Relaxed structures: P63/mmc Re(0001) on I4/mmm SrO2(001)

9 cells of Re(0001) on 5 of SrO2(001), with [1-100] along [110]; the film is strained by +4.8% and +0.9% in the plane and −1.8% along its normal. The learned potential PET-MAD placed the film on the substrate, for up to three pairs of terminations. DFT then relaxed up to 6 Å on each side of the interface, with the rest of the substrate held and the rest of the film rigid, and the same atoms of each slab alone.

The interface (O60Re54Sr30), relaxed in r2SCAN+rVV10:
144
Lattice="3.5317 3.5317 0 -10.595 7.0633 0 0 0 44.8" pbc="T T F"
O -3.536 3.525 6.606
O -0.004 3.525 6.606
O -7.067 7.056 6.606
O -3.535 7.056 6.606
O -7.067 10.588 6.606
Sr -1.77 1.759 7.405
Sr -5.301 5.291 7.405
Sr -1.77 5.291 7.405
Sr -8.833 8.822 7.405
Sr -5.301 8.822 7.405
O -3.535 3.525 8.114
O -0.003 3.525 8.114
O -7.067 7.057 8.114
O -3.535 7.057 8.114
O -7.066 10.588 8.114
O -1.775 1.771 9.958
O 1.756 1.771 9.958
O -5.307 5.303 9.958
O -1.775 5.303 9.958
O -5.307 8.835 9.958
Sr -3.536 3.532 10.709
Sr -0.005 3.532 10.709
Sr 3.527 3.532 10.709
Sr -7.068 7.064 10.709
Sr -3.536 7.064 10.709
O -1.766 1.766 11.45
O 1.766 1.766 11.45
O -5.298 5.298 11.45
O -1.766 5.298 11.45
O -5.298 8.829 11.45
O 0 0 13.272
O -3.532 3.532 13.272
O 0 3.532 13.272
O -7.063 7.063 13.272
O -3.532 7.063 13.272
Sr -1.766 1.766 14.021
Sr 1.766 1.766 14.021
Sr -5.298 5.298 14.021
Sr -1.766 5.298 14.021
Sr -5.298 8.829 14.021
O 0 0 14.77
O -3.532 3.532 14.77
O 0 3.532 14.77
O -7.063 7.063 14.77
O -3.532 7.063 14.77
O -1.766 1.766 16.592
O 1.766 1.766 16.592
O -5.298 5.298 16.592
O -1.766 5.298 16.592
O -5.298 8.829 16.592
Sr 0 0 17.341
Sr -3.532 3.532 17.341
Sr 0 3.532 17.341
Sr -7.063 7.063 17.341
Sr -3.532 7.063 17.341
O -1.766 1.766 18.09
O 1.766 1.766 18.09
O -5.298 5.298 18.09
O -1.766 5.298 18.09
O -5.298 8.829 18.09
O 0 0 19.912
O -3.532 3.532 19.912
O 0 3.532 19.912
O -7.063 7.063 19.912
O -3.532 7.063 19.912
Sr -1.768 1.764 20.767
Sr -5.293 5.301 20.765
Sr -1.766 5.295 20.755
Sr -8.83 8.825 20.768
Sr -5.299 8.828 20.755
O -3.527 3.523 21.381
O -0.004 3.53 21.379
O -7.07 7.066 21.381
O -3.524 7.07 21.375
O -7.063 10.589 21.379
O -5.284 5.309 23.327
O -1.785 1.772 23.417
O -8.82 8.807 23.415
O -1.763 5.283 23.48
O -5.309 8.83 23.483
Sr -3.516 7.077 23.746
Sr -3.551 3.543 23.781
Sr 0.001 3.518 23.76
Sr 3.52 3.53 23.759
Sr -7.05 7.041 23.782
O -4.633 3.862 26.245
O -6.716 5.946 26.245
O -3.931 6.647 26.229
O -0.014 2.758 26.271
O 2.776 3.5 26.272
Re 0.465 1.136 27.436
Re 1.155 3.979 27.435
Re -6.287 4.291 27.429
Re -3.458 5.062 27.434
Re -5.514 7.119 27.435
Re -1.575 3.163 27.487
Re -0.73 5.864 27.496
Re -8.246 6.315 27.496
Re -7.413 9.002 27.488
Re 0.042 2.75 29.526
Re 2.768 3.552 29.526
Re -4.679 3.938 29.527
Re -6.636 5.898 29.529
Re -3.908 6.666 29.514
Re -2.702 1.998 29.568
Re -1.919 4.727 29.572
Re -8.58 7.872 29.569
Re -5.849 8.657 29.573
Re 0.404 1.155 31.795
Re -1.545 3.134 31.802
Re 1.185 3.91 31.796
Re -6.264 4.302 31.784
Re -3.519 5.093 31.8
Re -0.76 5.879 31.803
Re -8.219 6.274 31.803
Re -5.474 7.05 31.799
Re -7.434 9.02 31.804
Re -2.704 1.989 33.914
Re 0.043 2.774 33.914
Re 2.79 3.558 33.914
Re -4.666 3.951 33.914
Re -1.919 4.736 33.914
Re -6.628 5.913 33.914
Re -3.881 6.698 33.914
Re -8.59 7.875 33.914
Re -5.843 8.66 33.914
Re 0.423 1.191 36.148
Re -1.539 3.153 36.148
Re 1.208 3.938 36.148
Re -6.248 4.33 36.148
Re -3.501 5.115 36.148
Re -0.754 5.9 36.148
Re -8.21 6.292 36.148
Re -5.463 7.077 36.148
Re -7.425 9.039 36.148
Re -2.704 1.993 38.198
Re 0.043 2.778 38.198
Re 2.79 3.563 38.198
Re -4.666 3.955 38.198
Re -1.919 4.74 38.198
Re -6.628 5.917 38.198
Re -3.881 6.702 38.198
Re -8.59 7.879 38.198
Re -5.843 8.664 38.198

The strained slab of P63/mmc Re(0001) alone (Re54), relaxed in r2SCAN+rVV10:
54
Lattice="3.5317 3.5317 0 -10.595 7.0633 0 0 0 24" pbc="T T F"
Re 0.391 1.167 6.651
Re -1.571 3.129 6.651
Re 1.176 3.914 6.651
Re -6.28 4.306 6.651
Re -3.533 5.091 6.651
Re -0.786 5.876 6.651
Re -8.242 6.268 6.651
Re -5.495 7.053 6.651
Re -7.457 9.015 6.651
Re -2.733 1.963 8.69
Re 0.014 2.748 8.69
Re 2.761 3.533 8.69
Re -4.695 3.925 8.69
Re -1.948 4.71 8.69
Re -6.657 5.887 8.69
Re -3.91 6.672 8.69
Re -8.619 7.849 8.69
Re -5.872 8.634 8.69
Re 0.39 1.159 10.964
Re -1.572 3.121 10.964
Re 1.175 3.906 10.964
Re -6.281 4.298 10.964
Re -3.534 5.083 10.964
Re -0.787 5.868 10.964
Re -8.243 6.26 10.964
Re -5.496 7.045 10.964
Re -7.458 9.007 10.964
Re -2.714 1.966 13.073
Re 0.033 2.75 13.073
Re 2.78 3.535 13.073
Re -4.676 3.928 13.073
Re -1.929 4.712 13.073
Re -6.638 5.89 13.073
Re -3.891 6.674 13.073
Re -8.6 7.852 13.073
Re -5.853 8.636 13.073
Re 0.414 1.167 15.307
Re -1.549 3.13 15.307
Re 1.198 3.914 15.307
Re -6.257 4.307 15.307
Re -3.51 5.091 15.307
Re -0.764 5.876 15.307
Re -8.219 6.269 15.307
Re -5.473 7.053 15.307
Re -7.435 9.016 15.307
Re -2.714 1.97 17.357
Re 0.033 2.755 17.357
Re 2.78 3.539 17.357
Re -4.676 3.932 17.357
Re -1.929 4.717 17.357
Re -6.638 5.894 17.357
Re -3.891 6.679 17.357
Re -8.6 7.856 17.357
Re -5.853 8.641 17.357
